Monoclinic Ba3RaPd2O6 from first principles

Ba3RaPd2O6 was modelled from Ra2PdO3 (Immm; itself a constructed crystal) by replacing 75% of the Ra by Ba in an ordered pattern.

The DFT code relaxed the cell in r2SCAN, with the DFT code's soft PAW datasets, plane waves to 540 eV, Gaussian smearing of 0.1 eV. A copy was also relaxed with the hybrid HSE06 and PBEsol.

Computing times, on virtual CPUs of a shared AMD EPYC server
Method | k-points | One run
r2SCAN | 6×6×6 | 3.9 min on 1 CPU
PBEsol | 6×6×6 | 2.7 min on 1 CPU
r2SCAN+rVV10 | 6×6×6 | 2.1 min on 1 CPU
HSE06 | 3×3×3 | 90 s on 2 CPUs
One run is the wall time to compute the 12-atom cell from scratch, at fixed geometry with those k-points, plus any analysis of its bands, orbitals and charges, which differs between methods. Semilocal runs correct the energies, forces and stresses of HSE06 for a coarse k-mesh, and a single run's time leaves them out.

Spin-orbit coupling is left out of the properties listed below, though the crystal holds Ra. The HSE06 k-mesh is coarse, which can put its gap about 0.05 eV off.

The crystal is monoclinic (C2). Its primitive cell in POSCAR format:
Ba3RaPd2O6
1.0
3.8932 4.1104 0
3.8932 -4.1103 0
-1.9466 -2.0552 -6.6946
O Pd Ba Ra
6 2 3 1
Direct
0.242 0.7388 0.0064
0.7644 0.2612 0.0064
0.3467 0.5 0.6933
0.8437 0 0.6874
0.1514 0 0.3028
0.6547 0.5 0.3094
0.9986 0 0.9973
0.5005 0.5 0.001
0.1457 0.5 0.2914
0.6438 0 0.2875
0.8549 0.5 0.7097
0.3537 0 0.7075

Ba has 7 O at 2.66 to 2.83 Å; Ra has 7 O at 2.71 to 2.85 Å; Pd has 4 O at 2.05 to 2.07 Å.

At 0 K, r2SCAN finds no imaginary vibration at the zone centre, though PBEsol finds it unstable, with imaginary vibration at the zone centre (down to 66i cm⁻¹).

Property | Method and value
Band gap (eV) | r2SCAN gives 0.29, HSE06 gives 1.66, PBEsol gives 0.00
Formation energy (eV/atom) | r2SCAN gives −2.156, HSE06 gives −2.011, PBEsol gives −2.014
Volume per atom (Å³) | r2SCAN gives 17.85, HSE06 gives 17.70, PBEsol gives 17.31
Harmonic-mean electron mass (m_e) | HSE06 gives 0.430

The r2SCAN gap is so narrow that the bands may be crossed or inverted.